Relaxed structures from a DFT study of Sc on In's site at the coherent twin boundary on (111) in InP (F-43m); a rotation twin

They can include metastable forms, forms that only their symmetry keeps from distorting, and reference structures, such as a clean host or a free molecule. Many lattices were held, and may come from another functional. Learned potentials proposed many of the starting structures, and made any amorphous part.

A periodic cell with the fault and a point defect at one site (119 In, 120 P and 1 Sc atoms), relaxed in r2SCAN:
240
Lattice="12.6145 -7.283 0 0 14.566 0 0 0 34.3467" pbc="T T T"
P 10.512 -3.644 2.566
P 0 -0.001 2.556
P 4.203 -0.002 2.566
P 8.409 -0.001 2.568
P 2.101 3.639 2.566
P 6.307 3.64 2.567
P 10.512 3.642 2.566
P -0.001 7.282 2.567
P 4.204 7.282 2.569
P 8.41 7.282 2.567
P 2.102 10.925 2.567
P 6.306 10.923 2.567
In 8.409 -4.856 3.425
In 2.099 -1.213 3.431
In 6.305 -1.214 3.424
In 10.512 -1.216 3.424
In 0 2.423 3.431
In 4.204 2.426 3.424
In 8.411 2.428 3.424
In 2.102 6.066 3.424
In 6.308 6.068 3.425
In 10.515 6.07 3.431
In 0 9.71 3.424
In 4.203 9.711 3.424
P 8.409 -4.856 5.999
P 2.104 -1.216 6.004
P 6.307 -1.215 5.999
P 10.511 -1.214 5.999
P -0.001 2.429 6.003
P 4.204 2.427 5.999
P 8.409 2.427 5.999
P 2.102 6.068 5.999
P 6.306 6.068 5.999
P 10.51 6.067 6.004
P -0.001 9.71 5.999
P 4.204 9.709 5.999
In 10.511 -6.069 6.862
In 4.207 -2.43 6.863
In 8.409 -2.428 6.862
In 2.103 1.214 6.862
In 6.307 1.213 6.862
In 10.511 1.214 6.862
In -0.001 4.857 6.863
In 4.204 4.855 6.862
In 8.407 4.853 6.863
In 2.102 8.496 6.862
In 6.307 8.496 6.862
In 0 12.137 6.862
P 10.512 -6.069 9.444
P 4.205 -2.428 9.444
P 8.409 -2.428 9.443
P 2.102 1.214 9.443
P 6.307 1.213 9.443
P 10.512 1.214 9.443
P -0.001 4.855 9.444
P 4.204 4.855 9.443
P 8.409 4.855 9.444
P 2.102 8.496 9.443
P 6.307 8.496 9.443
P 0 12.138 9.443
In 8.409 -4.856 10.3
In 2.102 -1.214 10.3
In 6.307 -1.214 10.3
In 10.511 -1.214 10.3
In -0.001 2.427 10.3
In 4.204 2.427 10.3
In 8.409 2.427 10.3
In 2.102 6.069 10.3
In 6.306 6.069 10.3
In 10.511 6.069 10.3
In -0.001 9.71 10.3
In 4.204 9.71 10.3
P 8.41 -4.855 12.874
P 2.102 -1.214 12.874
P 6.307 -1.214 12.874
P 10.512 -1.214 12.874
P 0 2.428 12.874
P 4.205 2.428 12.874
P 8.41 2.428 12.874
P 2.102 6.069 12.874
P 6.307 6.069 12.874
P 10.512 6.069 12.874
P 0 9.711 12.874
P 4.205 9.711 12.874
In 6.307 -3.641 13.732
In 10.512 -3.641 13.732
In 0 0 13.732
In 4.205 0 13.732
In 8.409 0 13.732
In 2.102 3.642 13.732
In 6.307 3.641 13.732
In 10.512 3.642 13.732
In 0 7.283 13.732
In 4.205 7.283 13.732
In 8.409 7.283 13.732
In 2.102 10.924 13.732
P 6.308 -3.641 16.307
P 10.512 -3.641 16.307
P 0 0 16.307
P 4.205 0 16.307
P 8.41 0 16.307
P 2.103 3.642 16.307
P 6.308 3.642 16.307
P 10.512 3.642 16.307
P 0 7.283 16.307
P 4.205 7.283 16.307
P 8.41 7.283 16.307
P 2.103 10.925 16.307
In 10.512 -6.069 17.165
In 4.205 -2.427 17.165
In 8.41 -2.427 17.165
In 2.103 1.214 17.165
In 6.307 1.214 17.165
In 10.513 1.214 17.165
In 0 4.856 17.165
In 4.205 4.856 17.165
In 8.41 4.856 17.165
In 2.103 8.497 17.165
In 6.308 8.497 17.165
In 0 12.139 17.165
P 10.513 -6.068 19.741
P 4.205 -2.427 19.741
P 8.41 -2.427 19.741
P 2.103 1.215 19.741
P 6.308 1.214 19.741
P 10.513 1.215 19.741
P 0.001 4.856 19.741
P 4.206 4.856 19.741
P 8.41 4.856 19.741
P 2.103 8.498 19.741
P 6.308 8.498 19.741
P 0.001 12.139 19.741
In 8.41 -4.855 20.599
In 2.103 -1.213 20.599
In 6.308 -1.213 20.598
In 10.513 -1.213 20.598
In 0.001 2.428 20.598
In 4.205 2.428 20.599
In 8.41 2.428 20.598
In 2.103 6.07 20.598
In 6.308 6.07 20.598
In 10.513 6.07 20.598
In 0 9.711 20.599
In 4.205 9.711 20.598
P 8.41 -4.854 23.173
P 2.103 -1.213 23.173
P 6.308 -1.213 23.173
P 10.513 -1.213 23.173
P 0.001 2.428 23.173
P 4.205 2.428 23.173
P 8.411 2.428 23.173
P 2.103 6.07 23.173
P 6.308 6.07 23.172
P 10.513 6.07 23.173
P 0.001 9.712 23.173
P 4.205 9.712 23.173
In 6.308 -3.641 24.035
In 10.513 -3.641 24.035
In 0.001 0.001 24.036
In 4.205 0.001 24.035
In 8.41 0.001 24.035
In 2.103 3.642 24.035
In 6.308 3.642 24.035
In 10.513 3.643 24.035
In 0.001 7.284 24.035
In 4.205 7.284 24.035
In 8.41 7.284 24.035
In 2.103 10.926 24.035
P 6.308 -3.64 26.616
P 10.514 -3.641 26.616
P 0.001 0.001 26.618
P 4.205 0 26.617
P 8.411 0.001 26.616
P 2.103 3.642 26.616
P 6.309 3.643 26.616
P 10.513 3.643 26.617
P 0.001 7.283 26.616
P 4.206 7.284 26.616
P 8.411 7.283 26.616
P 2.104 10.926 26.617
In 8.411 -4.854 27.471
In 2.103 -1.213 27.476
In 6.308 -1.213 27.473
In 10.513 -1.213 27.473
In 0.001 2.428 27.475
In 4.206 2.429 27.471
In 8.411 2.429 27.473
In 2.104 6.07 27.473
In 6.308 6.07 27.473
In 10.513 6.07 27.476
In 0.001 9.711 27.471
In 4.206 9.711 27.473
P 8.409 -4.854 30.045
P 6.307 -1.214 30.048
P 10.513 -1.214 30.048
P 0.001 2.427 30.05
P 4.208 2.429 30.045
P 8.41 2.428 30.048
P 2.103 6.069 30.048
P 6.309 6.069 30.048
P 10.514 6.07 30.05
P 0.001 9.708 30.045
P 4.206 9.711 30.048
P 2.102 -1.213 30.05
In 10.508 -6.066 30.907
In 4.205 -2.427 30.907
In 8.411 -2.427 30.905
In 2.109 1.218 30.908
In 6.308 1.214 30.905
In 10.512 1.214 30.905
In 0.001 4.855 30.907
In 4.206 4.856 30.905
In 8.412 4.856 30.906
In 2.104 8.497 30.905
In 6.308 8.496 30.905
In 0.001 12.132 30.908
P 4.203 -2.427 33.482
P 8.407 -2.426 33.48
P 2.092 1.206 33.486
P 6.31 1.215 33.48
P 10.511 1.21 33.48
P 0 4.852 33.482
P 4.207 4.857 33.48
P 8.412 4.856 33.482
P 2.103 8.493 33.48
P 6.305 8.497 33.481
P 10.523 8.489 33.485
P 0.001 12.15 33.486
In 6.306 -3.641 34.339
In 10.506 -3.643 34.335
Sc 0 -0.001 34.341
In 4.207 0.004 34.336
In 8.409 -0.001 34.341
In 2.108 3.64 34.335
In 6.309 3.642 34.339
In 10.516 3.637 34.336
In 0 7.28 34.339
In 4.205 7.282 34.341
In 8.408 7.287 34.336
In 2.1 10.919 34.336
